Relaxed structures from a DFT study of interstitial H near the interface of SiO2 on 4H-SiC(1-100)

They can include metastable forms and reference structures, such as a clean host or a free molecule. Learned potentials proposed many of the starting structures, and made any amorphous part.

A periodic cell (C80H5O69Si112, net moment 1 μB), relaxed in r2SCAN:
266
Lattice="12.3112 0 0 0 10.0772 0 -0.1149 0.7693 25.09" pbc="T T T"
Si 7.626 5.184 0.194
Si 4.528 5.301 0.176
C 7.761 7.09 0.207
C 1.49 7.208 0.238
C 4.605 7.215 0.156
H 3.037 10.058 0.175
Si 1.48 5.318 0.321
Si 10.752 5.168 0.36
C 10.744 7.059 0.376
Si 6.097 2.718 1.143
Si 3.029 2.81 1.134
C 6.075 4.602 1.061
C 9.156 4.567 1.141
Si 3.056 7.79 1.128
Si 6.163 7.797 1.054
Si 9.187 2.724 1.233
Si 12.298 2.678 1.165
C 12.303 4.563 1.187
C 3.036 4.704 1.193
Si 9.214 7.784 1.199
Si 12.283 7.788 1.184
C 3.045 9.659 1.199
C 6.168 9.681 1.163
C 9.194 9.681 1.183
C 12.236 9.666 1.195
Si 1.5 0.224 2.043
Si 4.594 0.233 2.024
C 1.53 2.116 2.041
C 4.553 2.131 2.015
Si 7.666 0.218 2.092
Si 10.726 0.215 2.098
C 7.634 2.115 2.075
C 10.745 2.11 2.08
Si 6.11 5.248 2.881
Si 9.182 5.243 2.924
C 6.149 7.148 2.858
C 12.286 7.134 2.947
C 3.053 7.171 2.921
Si 12.284 5.233 2.957
Si 3.046 5.283 2.954
C 9.209 7.14 2.953
Si 1.514 2.74 3.824
Si 4.572 2.744 3.806
Si 7.652 2.739 3.835
Si 10.743 2.736 3.842
C 4.586 4.635 3.815
C 7.644 4.627 3.811
C 10.728 4.624 3.828
Si 1.513 7.781 3.826
Si 4.603 7.786 3.785
Si 7.664 7.769 3.814
Si 10.748 7.765 3.84
C 1.501 9.668 3.825
C 4.596 9.675 3.808
C 1.512 4.63 3.852
C 7.669 9.658 3.85
C 10.738 9.654 3.858
Si 3.048 0.22 4.702
Si 6.124 0.223 4.71
Si 9.205 0.217 4.737
Si 12.282 0.219 4.726
C 3.046 2.116 4.712
C 6.112 2.117 4.702
C 9.2 2.115 4.727
C 12.283 2.116 4.719
Si 1.503 5.263 5.625
Si 4.586 5.265 5.591
Si 7.657 5.263 5.594
Si 10.734 5.261 5.607
C 1.509 7.157 5.612
C 4.595 7.162 5.577
C 7.666 7.156 5.594
C 10.745 7.152 5.617
Si 3.042 2.745 6.484
Si 6.123 2.745 6.47
Si 9.208 2.744 6.502
Si 12.277 2.744 6.492
C 3.049 4.635 6.506
C 6.118 4.633 6.478
C 9.2 4.634 6.497
C 12.264 4.634 6.511
Si 3.054 7.782 6.484
Si 6.13 7.786 6.473
Si 9.205 7.782 6.494
Si 12.279 7.779 6.508
C -0.029 9.667 6.502
C 3.045 9.671 6.483
C 6.13 9.674 6.484
C 9.213 9.671 6.508
C 4.589 2.123 7.347
Si 4.586 0.227 7.356
Si 7.671 0.229 7.373
Si 10.754 0.226 7.399
C 1.496 2.119 7.373
C 7.661 2.124 7.368
C 10.753 2.126 7.404
Si 1.505 10.3 7.383
Si 6.117 5.269 8.246
C 6.137 7.162 8.246
Si 3.044 5.267 8.291
Si 9.203 5.27 8.279
Si 12.255 5.264 8.297
C 3.053 7.162 8.274
C 9.205 7.163 8.276
C 12.27 7.156 8.297
Si 1.486 2.737 9.145
Si 4.589 2.758 9.104
Si 7.667 2.756 9.139
C 7.651 4.644 9.123
Si 4.612 7.785 9.135
Si 7.666 7.797 9.148
C 4.595 9.67 9.121
C 7.678 9.683 9.145
Si 10.76 2.752 9.193
C 1.482 4.628 9.165
C 4.598 4.645 9.18
C 10.717 4.644 9.235
Si 1.507 7.783 9.166
Si 10.728 7.785 9.19
C 1.501 9.669 9.166
C 10.763 9.672 9.178
C 3.051 2.093 9.938
C 6.113 2.147 9.996
C 9.21 2.115 10.015
Si 3.06 10.273 10.017
Si 6.127 10.342 9.982
Si 9.226 10.311 10.041
C -0.013 2.134 10.129
Si -0.022 10.306 10.099
Si 1.467 5.27 10.935
Si 7.628 5.281 10.873
C 1.508 7.163 10.95
C 4.647 7.169 10.921
C 7.657 7.184 10.94
Si 4.62 5.274 10.986
C 10.701 7.179 11
Si 10.702 5.288 11.054
Si 3.027 2.735 11.643
C 6.132 9.761 11.728
Si 9.223 2.723 11.792
Si 6.059 2.752 11.786
C 3.016 4.626 11.76
C 9.09 4.586 11.817
Si 3.103 7.743 11.784
Si -0.043 7.795 11.826
Si 6.146 7.912 11.773
C 3.08 9.613 11.798
C 9.238 9.715 11.825
C 6.173 4.626 11.887
Si 9.163 7.853 11.861
C -0.018 9.657 11.897
Si -0.015 2.775 11.957
C 12.251 4.674 11.951
C 7.636 2.109 12.477
C 4.507 2.143 12.62
Si 7.669 10.383 12.613
C 1.612 2.066 12.697
C 10.727 2.107 12.738
Si 1.575 10.227 12.72
Si 4.595 10.334 12.657
Si 10.763 10.305 12.815
O 8.647 4.778 13.225
O 3.304 6.955 13.231
O 12.201 7.128 13.325
O 6.288 7.795 13.441
Si 2.97 5.369 13.466
O 8.898 7.564 13.483
Si 7.03 4.591 13.585
Si 0.057 5.532 13.639
H 10.649 2.504 13.76
O 2.127 2.551 13.99
H 4.646 9.869 14.056
Si 3.777 2.806 14.178
O 1.546 5.291 14.202
O 1.747 9.595 14.205
O 7.684 9.853 14.157
O 3.984 4.446 14.349
H 6.071 6.575 14.272
Si 7.659 8.237 14.323
O 10.825 9.795 14.378
O 6.635 5.841 14.621
O 6.582 3.618 14.812
O 11.378 5.104 14.838
O 4.219 2.068 15.509
Si 1.796 8.858 15.653
O 2.783 7.559 15.766
O 7.584 7.947 15.892
Si 11.191 9.343 15.908
O 0.244 8.452 15.961
Si 6.189 4.805 16.102
O 11.087 3.039 16.412
Si 11.401 4.633 16.392
O 5.064 6.09 16.404
O 9.947 8.597 16.61
O 2.374 9.971 16.688
O 11.513 0.543 16.827
O 7.631 5.066 16.796
Si 4.031 7.252 16.812
Si 4.296 2.705 17.001
O 5.569 3.657 17.129
O 0.551 4.838 17.098
O 4.675 8.77 17.055
O 3.035 3.702 17.21
O 10.246 5.383 17.22
Si 8.465 8.317 17.224
Si 11.717 1.977 17.464
O 0.957 2.332 17.744
Si 3.681 9.947 17.662
O 4.303 1.35 17.901
Si 1.582 3.827 17.867
Si 8.755 5.414 17.866
O 7.761 9.6 17.969
O 3.305 6.887 18.228
O 8.52 7.012 18.219
O 11.018 2.138 18.906
O 8.692 4.299 19.065
O 3.213 9.42 19.121
O 1.78 4.288 19.401
Si 3.349 7.854 19.53
Si 7.994 10.163 19.504
O 9.571 9.744 19.608
O 7.848 1.735 19.799
O 4.814 7.658 20.173
Si 8.495 3.222 20.286
O 11.693 8.142 20.346
O 2.078 7.507 20.447
Si 11.25 2.155 20.511
O 6.988 9.27 20.467
Si 10.662 9.355 20.732
Si 1.173 4.315 20.892
O 9.871 2.804 21.043
O 0.166 3.058 21.038
O 11.504 10.713 21.028
O 0.349 5.709 21.09
Si 0.603 7.313 21.068
Si 6.097 8.022 21.074
O 6.947 6.655 21.267
O 7.775 4.159 21.445
O 9.668 8.966 21.94
O 2.41 4.134 21.962
Si 7.811 5.622 22.175
O 9.249 6.411 22.372
O 5.481 8.337 22.532
O 0.63 7.906 22.562
Si 9.373 7.888 23.07
O 2.933 8.988 23.115
Si 2.732 4.52 23.498
Si 1.401 8.807 23.637
Si 4.472 8.944 23.61
O 7.319 5.459 23.73
O 0.759 10.321 23.681
O 4.97 10.508 23.735
O 4.084 5.434 23.759
O 7.645 0.923 23.863
O 10.492 0.896 23.89
O 1.451 5.439 23.916
O 7.998 8.253 23.904
H 10.698 5.509 24.045
O 10.652 8.141 24.046
Si 6.168 1.139 24.556
Si 11.982 1.062 24.563
Si 9.069 1.232 24.603
O 2.855 3.279 24.581
O -0.092 2.681 24.774
O 5.954 2.749 24.754
O 9.08 2.854 24.822

A periodic cell (C80H5O69Si112, charge -1), relaxed in r2SCAN:
266
Lattice="12.3112 0 0 0 10.0772 0 -0.1149 0.7693 25.09" pbc="T T T"
Si 7.616 5.178 0.188
Si 4.52 5.296 0.184
C 7.751 7.085 0.194
C 1.474 7.196 0.227
C 4.592 7.208 0.154
H 3.02 10.05 0.172
Si 1.468 5.306 0.314
Si 10.735 5.158 0.354
C 10.731 7.051 0.369
Si 6.082 2.708 1.14
Si 3.016 2.8 1.134
C 6.066 4.594 1.054
C 9.14 4.558 1.133
Si 3.04 7.781 1.127
Si 6.15 7.79 1.052
Si 9.171 2.714 1.23
Si 12.282 2.666 1.159
C 12.287 4.552 1.171
C 3.022 4.695 1.188
Si 9.2 7.776 1.194
Si 12.268 7.776 1.182
C 3.028 9.65 1.195
C 6.153 9.673 1.159
C 9.178 9.671 1.179
C 12.22 9.655 1.191
Si 1.484 0.214 2.044
Si 4.577 0.222 2.026
C 1.514 2.106 2.033
C 4.539 2.121 2.01
Si 7.649 0.209 2.094
Si 10.709 0.204 2.099
C 7.619 2.105 2.07
C 10.729 2.099 2.074
Si 6.095 5.238 2.881
Si 9.162 5.233 2.922
Si 12.263 5.221 2.948
C 6.131 7.138 2.85
C 9.188 7.13 2.945
C 12.267 7.123 2.94
C 3.034 7.161 2.915
Si 3.027 5.272 2.953
Si 1.495 2.729 3.821
Si 4.554 2.733 3.807
Si 7.632 2.728 3.836
Si 10.722 2.725 3.84
C 1.488 4.619 3.835
C 4.568 4.624 3.808
C 7.626 4.616 3.804
C 10.708 4.613 3.817
Si 1.492 7.77 3.826
Si 4.583 7.775 3.786
Si 7.644 7.758 3.816
Si 10.727 7.754 3.84
C 7.648 9.646 3.848
C 1.481 9.658 3.821
C 4.576 9.663 3.804
C 10.716 9.643 3.855
Si 3.028 0.209 4.705
Si 6.103 0.21 4.717
Si 9.181 0.205 4.742
Si 12.26 0.208 4.727
C 3.026 2.105 4.703
C 6.092 2.105 4.697
C 9.18 2.103 4.721
C 12.264 2.105 4.71
Si 7.634 5.249 5.596
Si 10.708 5.249 5.604
Si 1.475 5.252 5.611
Si 4.566 5.252 5.593
C 1.484 7.147 5.603
C 4.572 7.15 5.571
C 7.641 7.142 5.589
C 10.718 7.141 5.609
Si 3.021 2.734 6.482
Si 6.099 2.733 6.473
Si 9.179 2.733 6.504
Si 12.254 2.734 6.489
C 3.014 4.624 6.476
C 6.1 4.62 6.474
C 9.178 4.621 6.488
C 12.239 4.623 6.496
Si 3.03 7.771 6.484
Si 6.106 7.769 6.483
Si 9.176 7.768 6.501
Si 12.252 7.768 6.506
C 3.022 9.66 6.48
C 6.104 9.658 6.485
C 9.183 9.658 6.508
C 12.256 9.657 6.498
C 4.564 2.107 7.342
C 1.474 2.109 7.364
C 7.633 2.109 7.364
C 10.729 2.114 7.392
Si 1.482 10.292 7.382
Si 4.564 10.293 7.368
Si 7.639 10.292 7.389
Si 10.723 10.291 7.401
C 6.109 7.144 8.247
Si 6.097 5.247 8.263
Si 3.011 5.253 8.263
Si 9.167 5.252 8.286
Si 12.224 5.253 8.289
C 9.173 7.148 8.272
C 12.24 7.146 8.286
C 3.024 7.151 8.262
Si 1.465 2.733 9.141
Si 4.576 2.744 9.11
Si 7.621 2.747 9.146
C 1.449 4.622 9.147
C 4.539 4.63 9.115
C 7.643 4.633 9.144
Si 4.585 7.772 9.146
C 4.566 9.656 9.131
Si 10.727 2.741 9.184
C 10.693 4.632 9.219
Si 1.481 7.775 9.155
Si 7.632 7.768 9.171
Si 10.694 7.77 9.186
C 1.472 9.663 9.159
C 7.641 9.655 9.155
C 10.727 9.659 9.176
C 3.024 2.085 9.935
C 6.087 2.108 10.017
C 9.175 2.083 9.982
Si 3.031 10.267 10.022
Si 6.098 10.311 10.028
Si 9.181 10.288 10.046
C -0.039 2.132 10.114
Si 12.255 10.304 10.086
Si 1.437 5.269 10.923
Si 4.602 5.254 10.928
C 1.477 7.162 10.931
C 4.61 7.164 10.914
Si 7.548 5.253 10.971
Si 10.664 5.267 11.043
C 7.631 7.169 10.952
C 10.666 7.171 10.991
Si 3.016 2.748 11.638
Si 9.176 2.674 11.73
C 2.982 4.631 11.726
C 6.061 4.626 11.736
Si 6.048 2.834 11.801
C 9.092 4.533 11.833
Si 3.075 7.74 11.773
Si 12.237 7.799 11.798
C 3.036 9.613 11.809
C 6.105 9.715 11.799
C 9.179 9.723 11.847
Si -0.043 2.789 11.943
C 12.215 4.686 11.949
Si 6.121 7.814 11.856
Si 9.123 7.84 11.866
C 12.253 9.659 11.877
C 4.488 2.145 12.63
C 1.586 2.087 12.678
C 10.699 2.101 12.69
C 7.613 2.188 12.676
Si 1.525 10.263 12.689
Si 4.557 10.335 12.671
Si 7.616 10.404 12.701
Si 10.719 10.314 12.782
O 3.257 6.972 13.23
O 8.909 4.564 13.316
O 12.195 7.163 13.308
Si 2.964 5.372 13.426
O 6.307 7.505 13.503
O 8.913 7.504 13.485
Si 0.046 5.572 13.628
H 10.609 2.495 13.711
O 2.098 2.526 13.999
Si 7.838 3.474 13.983
H 4.57 9.86 14.073
Si 3.744 2.834 14.165
O 1.532 5.296 14.163
O 7.605 9.714 14.19
O 1.62 9.752 14.225
Si 7.618 8.083 14.321
O 3.916 4.452 14.356
O 10.741 9.857 14.363
O 6.578 4.302 14.699
O 11.419 5.246 14.908
H 5.261 6.438 15.222
O 4.258 2.136 15.514
O 8.253 2.874 15.499
O 2.614 7.74 15.732
Si 1.635 9.021 15.656
O 7.621 7.794 15.91
Si 11.109 9.469 15.894
O 0.12 8.531 15.964
O 4.961 6.454 16.138
Si 7.096 3.851 16.19
Si 11.57 4.775 16.445
O 11.226 3.196 16.472
O 9.887 8.755 16.648
Si 3.908 7.516 16.69
O 11.543 0.686 16.753
O 2.182 10.102 16.751
O 7.833 5.041 16.948
Si 4.418 2.728 17.007
O 4.532 9.015 16.981
O 0.764 4.957 17.077
O 5.94 3.262 17.159
Si 8.443 8.314 17.228
O 3.301 3.867 17.3
Si 11.868 2.078 17.436
O 10.473 5.514 17.378
O 1.129 2.439 17.652
Si 3.512 10.086 17.686
Si 1.776 3.925 17.843
O 4.176 1.45 17.968
Si 8.971 5.473 17.987
O 7.706 9.571 18.002
O 3.357 7 18.139
O 8.614 7.052 18.278
O 11.213 2.165 18.908
O 3.13 9.474 19.14
O 8.894 4.33 19.161
O 1.869 4.307 19.41
Si 3.357 7.904 19.488
Si 8.013 10.161 19.513
O 9.598 9.765 19.596
O 7.903 1.75 19.798
O 4.829 7.735 20.129
Si 8.591 3.211 20.323
O 11.711 8.117 20.311
O 2.105 7.471 20.401
Si 11.355 2.132 20.514
O 7.028 9.28 20.514
Si 10.696 9.343 20.707
Si 1.236 4.314 20.889
Si 0.629 7.297 21.036
O 11.577 10.677 21.004
O 9.958 2.742 21.057
O 0.258 3.038 21.066
O 0.38 5.691 21.073
Si 6.104 8.027 21.071
O 6.927 6.633 21.25
O 7.835 4.143 21.46
O 9.706 8.961 21.921
O 2.468 4.146 21.96
Si 7.817 5.622 22.167
O 9.246 6.424 22.345
O 0.647 7.902 22.525
O 5.467 8.31 22.527
Si 9.382 7.894 23.057
O 2.926 8.985 23.11
Si 2.747 4.519 23.505
Si 1.392 8.797 23.628
Si 4.464 8.929 23.608
O 7.322 5.458 23.717
O 0.742 10.306 23.674
O 4.969 10.492 23.722
O 4.094 5.432 23.764
O 7.634 0.915 23.858
O 10.476 0.883 23.886
O 1.455 5.43 23.905
O 8.002 8.25 23.887
H 10.673 5.506 24.035
O 10.657 8.132 24.038
Si 11.967 1.048 24.563
Si 6.157 1.129 24.555
Si 9.056 1.223 24.604
O 2.854 3.271 24.578
O 5.94 2.739 24.747
O -0.107 2.668 24.766
O 9.066 2.845 24.816

A periodic cell (C80H5O69Si112, charge -1), relaxed in r2SCAN:
266
Lattice="12.3112 0 0 0 10.0772 0 -0.1149 0.7693 25.09" pbc="T T T"
Si 7.615 5.177 0.194
Si 4.516 5.292 0.177
C 7.752 7.082 0.202
C 1.474 7.195 0.231
C 4.591 7.205 0.156
H 3.02 10.045 0.168
Si 1.464 5.304 0.314
Si 10.735 5.153 0.362
C 10.733 7.044 0.383
Si 6.082 2.705 1.139
Si 3.013 2.796 1.126
C 6.062 4.59 1.052
C 9.138 4.553 1.136
Si 3.04 7.777 1.128
Si 6.15 7.787 1.053
Si 9.169 2.709 1.23
Si 12.28 2.662 1.16
C 12.287 4.547 1.177
C 3.02 4.69 1.183
Si 9.2 7.772 1.2
Si 12.267 7.773 1.188
C 3.028 9.646 1.192
C 6.153 9.67 1.157
C 9.177 9.667 1.178
C 12.218 9.651 1.19
Si 1.483 0.209 2.04
Si 4.577 0.219 2.022
C 1.513 2.101 2.028
C 4.537 2.117 2.004
Si 7.648 0.204 2.092
Si 10.707 0.2 2.098
C 7.617 2.101 2.069
C 10.727 2.094 2.072
C 6.131 7.133 2.848
Si 6.092 5.233 2.879
Si 9.161 5.227 2.923
Si 3.027 5.266 2.949
C 9.187 7.124 2.946
C 12.264 7.116 2.941
C 3.034 7.155 2.912
Si 12.263 5.215 2.952
Si 1.495 2.722 3.818
Si 4.553 2.727 3.803
Si 7.632 2.722 3.836
Si 10.721 2.718 3.84
C 1.492 4.611 3.837
C 4.566 4.618 3.804
C 7.624 4.61 3.803
C 10.706 4.606 3.817
Si 10.723 7.748 3.839
Si 1.49 7.764 3.818
Si 4.584 7.77 3.78
Si 7.644 7.753 3.814
C 7.649 9.641 3.844
C 1.479 9.652 3.813
C 4.576 9.659 3.799
C 10.714 9.637 3.851
Si 3.026 0.203 4.695
Si 6.104 0.206 4.712
Si 9.181 0.199 4.74
Si 12.259 0.201 4.722
C 3.025 2.099 4.698
C 6.092 2.1 4.695
C 9.179 2.097 4.721
C 12.263 2.098 4.706
Si 1.478 5.242 5.614
Si 4.564 5.245 5.587
Si 7.632 5.244 5.593
Si 10.706 5.241 5.602
C 1.478 7.137 5.586
C 4.573 7.143 5.563
C 7.64 7.136 5.585
C 10.711 7.132 5.607
Si 3.02 2.723 6.479
Si 6.101 2.724 6.474
Si 9.182 2.722 6.508
Si 12.251 2.722 6.487
C 3.024 4.613 6.487
C 6.094 4.613 6.468
C 9.173 4.614 6.487
C 12.239 4.611 6.489
Si 3.021 7.763 6.459
Si 6.108 7.767 6.474
Si 9.171 7.763 6.501
Si 12.249 7.759 6.491
C 12.254 9.647 6.489
C 3.019 9.652 6.465
C 6.107 9.654 6.477
C 9.185 9.65 6.505
C 4.564 2.102 7.336
C 1.472 2.097 7.358
C 7.636 2.104 7.37
C 10.73 2.103 7.395
Si 1.479 10.28 7.373
Si 4.561 10.287 7.35
Si 7.645 10.287 7.386
Si 10.725 10.283 7.402
Si 6.09 5.246 8.246
C 3.006 7.139 8.221
C 6.109 7.141 8.239
Si 3.017 5.243 8.276
Si 9.17 5.247 8.278
Si 12.222 5.239 8.277
C 9.162 7.142 8.279
C 12.234 7.132 8.259
Si 1.46 2.71 9.138
Si 4.579 2.73 9.11
C 1.449 4.601 9.135
C 7.622 4.624 9.116
Si 1.468 7.761 9.126
Si 4.556 7.761 9.086
C 1.47 9.647 9.147
C 4.568 9.652 9.102
Si 7.638 2.729 9.164
Si 10.72 2.721 9.201
C 4.569 4.613 9.159
C 10.692 4.614 9.204
Si 7.625 7.782 9.184
Si 10.701 7.76 9.172
C 10.729 9.649 9.173
C 7.647 9.665 9.154
C 3.024 2.066 9.921
C 6.084 2.149 10.019
C 9.186 2.096 10.027
Si 3.035 10.249 10.001
Si 6.099 10.346 9.999
C -0.037 2.108 10.121
Si 9.191 10.3 10.068
Si 12.256 10.282 10.092
C 4.546 7.119 10.815
Si 1.427 5.245 10.902
Si 7.604 5.253 10.876
C 1.458 7.137 10.888
Si 4.599 5.241 10.968
Si 10.659 5.237 11.022
C 10.684 7.135 10.951
C 7.605 7.166 11.007
Si 3.019 2.708 11.628
C 2.973 4.591 11.719
Si 3.041 7.714 11.731
Si 5.973 7.891 11.723
C 6.08 9.727 11.716
C 9.066 4.52 11.798
Si 12.241 7.765 11.786
C 3.051 9.587 11.776
C 9.219 9.677 11.84
Si 9.105 2.622 11.868
Si 6.14 2.71 11.893
C 6.166 4.644 11.924
C 12.21 4.644 11.927
Si 9.192 7.829 11.851
C -0.046 9.626 11.889
Si -0.05 2.743 11.959
C 4.492 2.141 12.607
C 1.599 2.046 12.685
C 7.608 2.006 12.66
C 10.707 2.065 12.744
Si 1.554 10.215 12.68
Si 4.569 10.321 12.658
Si 7.612 10.295 12.666
Si 10.733 10.269 12.827
O 8.702 4.819 13.195
O 3.073 6.903 13.176
O 12.227 7.105 13.289
O 5.419 7.859 13.27
Si 2.865 5.307 13.419
O 9.269 7.505 13.471
Si 7.097 5 13.58
Si 0.005 5.51 13.605
H 5.125 7.06 13.703
H 10.623 2.465 13.764
O 2.127 2.483 14.004
O 7.539 9.357 14.041
H 4.567 9.978 14.087
Si 3.77 2.807 14.151
O 1.465 5.177 14.2
O 7.098 6.506 14.204
O 1.744 9.632 14.185
O 3.915 4.455 14.317
Si 7.986 7.847 14.435
O 10.815 9.752 14.414
O 11.328 5.156 14.839
O 6.517 4.244 14.904
O 4.312 2.176 15.517
Si 1.861 8.911 15.616
O 2.897 7.645 15.72
Si 11.327 9.411 15.924
O 8.062 7.882 16.037
O 0.339 8.455 15.97
O 5.186 6.247 16.334
Si 11.415 4.726 16.393
Si 6.196 4.932 16.352
O 11.109 3.139 16.486
O 11.802 0.69 16.644
O 2.427 10.033 16.657
Si 4.118 7.383 16.779
O 10.217 8.802 16.922
Si 4.301 2.797 17.004
O 7.599 5.296 17.026
O 0.57 4.964 17.094
O 4.745 8.889 17.067
O 3.068 3.837 17.159
O 10.267 5.487 17.221
O 5.587 3.73 17.266
Si 11.818 2.048 17.442
Si 8.721 8.401 17.4
Si 3.704 10.035 17.656
O 1.022 2.478 17.789
Si 1.629 3.977 17.847
O 4.273 1.455 17.922
Si 8.848 5.541 17.994
O 7.835 9.639 18.035
O 3.403 6.954 18.184
O 8.74 7.121 18.449
O 11.084 2.026 18.879
O 8.807 4.344 19.113
O 3.23 9.473 19.105
O 1.871 4.431 19.38
Si 3.387 7.906 19.503
Si 8.029 10.212 19.563
O 9.608 9.818 19.68
O 7.878 1.786 19.838
O 4.844 7.722 20.167
Si 8.567 3.252 20.311
O 11.725 8.17 20.327
O 2.105 7.527 20.397
Si 11.322 2.142 20.477
O 7.02 9.314 20.523
Si 10.714 9.381 20.765
O 0.243 3.078 20.929
Si 1.224 4.359 20.855
O 9.956 2.813 21.024
Si 0.635 7.335 21.04
O 11.576 0.649 21.069
O 0.372 5.732 21.073
Si 6.122 8.05 21.093
O 6.958 6.667 21.261
O 7.827 4.172 21.462
O 2.434 4.152 21.947
O 9.718 8.969 21.96
Si 7.826 5.641 22.179
O 9.264 6.422 22.366
O 0.651 7.914 22.536
O 5.486 8.323 22.549
Si 9.395 7.89 23.08
O 2.93 8.985 23.113
Si 2.731 4.519 23.494
Si 1.398 8.803 23.639
Si 4.466 8.935 23.618
O 7.318 5.468 23.721
O 0.75 10.313 23.681
O 4.96 10.501 23.728
O 4.08 5.432 23.754
O 7.632 0.911 23.856
O 10.476 0.881 23.887
O 1.442 5.432 23.903
O 8.012 8.248 23.901
H 10.677 5.502 24.043
O 10.672 8.127 24.055
Si 11.965 1.047 24.564
Si 6.157 1.13 24.555
Si 9.054 1.218 24.604
O 2.845 3.272 24.567
O 5.943 2.74 24.745
O -0.111 2.667 24.765
O 9.063 2.841 24.815
